Relaxed surfaces of WC (P-6m2)

Miller indices refer to the conventional cell with roughly a = 2.9 Å, c = 2.8 Å. A slab's termination, or an adsorbate's site, needn't be the most stable one. Unless it was free, the lattice is the bulk crystal's, which may come from another functional.

A (10-10) slab (6 C and 6 W atoms), relaxed in r2SCAN with the first 4 atoms held:
12
Lattice="2.8358 0 0 0 2.9124 0 0 0 28.192" pbc="T T F"
W 0 0 12.415
C 1.418 1.456 13.255
W 0 1.456 14.937
C 1.418 0 15.778
W 0 0 7.426
C 1.418 1.456 8.199
W 0 1.456 9.891
C 1.418 0 10.733
W 0 0 17.461
C 1.418 1.456 18.288
W 0 1.456 20.005
C 1.418 0 20.61

A (11-20) slab (11 C and 11 W atoms), relaxed in r2SCAN:
22
Lattice="2.8358 0 0 0 5.0445 0 0 0 29.3022" pbc="T T F"
C 1.418 3.489 7.534
W 0 4.948 7.479
C 1.418 0.857 8.82
W 0 2.522 8.824
C 1.418 3.358 10.292
W 0 5.042 10.29
C 1.418 0.833 11.743
W 0 2.513 11.737
C 1.418 3.357 13.194
W 0 5.037 13.196
C 1.418 0.834 14.651
W 0 2.514 14.651
C 1.418 3.357 16.109
W 0 5.037 16.106
C 1.418 0.833 17.559
W 0 2.513 17.565
C 1.418 3.358 19.01
W 0 5.042 19.012
C 1.418 0.857 20.483
W 0 2.522 20.478
C 1.418 3.489 21.769
W 0 4.948 21.824

A (10-11) slab (8 C and 8 W atoms), relaxed in r2SCAN with the first 6 atoms held:
16
Lattice="2.9124 0 0 1.4562 3.7952 0 0 0 28.2466" pbc="T T F"
W 2.912 2.119 11.453
C 1.456 2.62 13.024
W 1.456 0.443 13.338
C 2.912 0.943 14.909
W 1.456 2.562 15.223
C 2.912 3.062 16.793
C 2.912 0.174 7.423
W 1.456 1.634 7.706
C 2.912 2.163 9.261
W 2.912 0.007 9.555
C 1.456 0.51 11.136
W 2.912 0.885 17.106
C 1.456 1.385 18.699
W 2.912 3.012 18.989
C 1.456 3.511 20.57
W 1.456 1.319 20.782

A (30-31) slab (15 C and 15 W atoms), relaxed in r2SCAN with the first 12 atoms held:
30
Lattice="2.9124 0 0 1.4562 8.8734 0 0 0 26.428" pbc="T T F"
C 2.912 0.403 10.997
W 1.456 4.721 11.4
C 2.912 3.122 11.803
W 1.456 7.439 12.206
C 2.912 5.841 12.609
W 2.912 1.285 13.012
C 2.912 8.56 13.416
W 2.912 4.004 13.819
C 1.456 2.405 14.222
W 2.912 6.723 14.625
C 1.456 5.124 15.028
W 1.456 0.568 15.431
W 1.456 8.73 7.496
C 2.912 7.294 7.864
W 2.912 2.645 8.235
C 1.456 1.096 8.574
W 2.912 5.46 8.964
C 1.456 3.85 9.313
W 2.912 8.156 9.814
C 1.456 6.519 10.198
W 1.456 2.006 10.592
C 1.456 7.843 15.829
W 1.456 3.31 16.206
C 2.912 1.701 16.62
W 1.456 5.99 17.088
C 2.912 4.358 17.468
W 1.456 8.705 17.85
C 2.912 7.197 18.023
W 2.912 2.529 18.54
C 1.456 1.163 18.846

A (20-21) slab (14 C and 14 W atoms), relaxed in r2SCAN with the first 12 atoms held:
28
Lattice="2.9124 0 0 1.4562 6.2071 0 0 0 29.9121" pbc="T T F"
W 1.456 4.157 11.979
C 2.912 2.52 12.171
W 2.912 0.541 13.132
C 2.912 5.111 13.324
W 2.912 3.132 14.284
C 1.456 1.495 14.476
W 2.912 5.723 15.436
C 1.456 4.086 15.628
W 1.456 2.107 16.589
C 2.912 0.47 16.781
W 1.456 4.699 17.741
C 2.912 3.061 17.933
W 1.456 6.054 7.469
C 2.912 4.572 7.646
W 2.912 2.599 8.514
C 1.456 0.975 8.654
W 2.912 5.195 9.691
C 1.456 3.516 9.866
W 1.456 1.574 10.818
C 1.456 6.149 11.018
W 2.912 1.076 18.904
C 2.912 5.659 19.11
W 2.912 3.694 20.02
C 1.456 2.042 20.223
W 1.456 0.027 21.234
C 1.456 4.591 21.41
W 1.456 2.628 22.23
C 2.912 1.21 22.327

A (21-30) slab (15 C and 15 W atoms), relaxed in r2SCAN with the first 10 atoms held:
30
Lattice="2.8358 0 0 0 7.7056 0 0 0 28.4043" pbc="T T F"
W 0 6.054 12.137
C 1.418 4.403 12.454
W 0 1.101 13.09
C 1.418 7.155 13.408
W 0 3.853 14.043
C 1.418 2.202 14.361
W 0 6.605 14.997
C 1.418 4.954 15.314
W 0 1.651 15.95
C 1.418 0 16.268
W 0 0.009 7.496
C 1.418 6.291 7.82
W 0 2.706 8.387
C 1.418 1.155 8.7
W 0 5.527 9.24
C 1.418 3.861 9.559
W 0 0.558 10.256
C 1.418 6.605 10.553
W 0 3.311 11.177
C 1.418 1.664 11.515
W 0 4.404 16.903
C 1.418 2.75 17.216
W 0 7.163 17.853
C 1.418 5.506 18.164
W 0 2.228 18.828
C 1.418 0.563 19.125
W 0 4.931 19.758
C 1.418 3.369 19.892
W 0 7.591 20.632
C 1.418 6.16 20.835
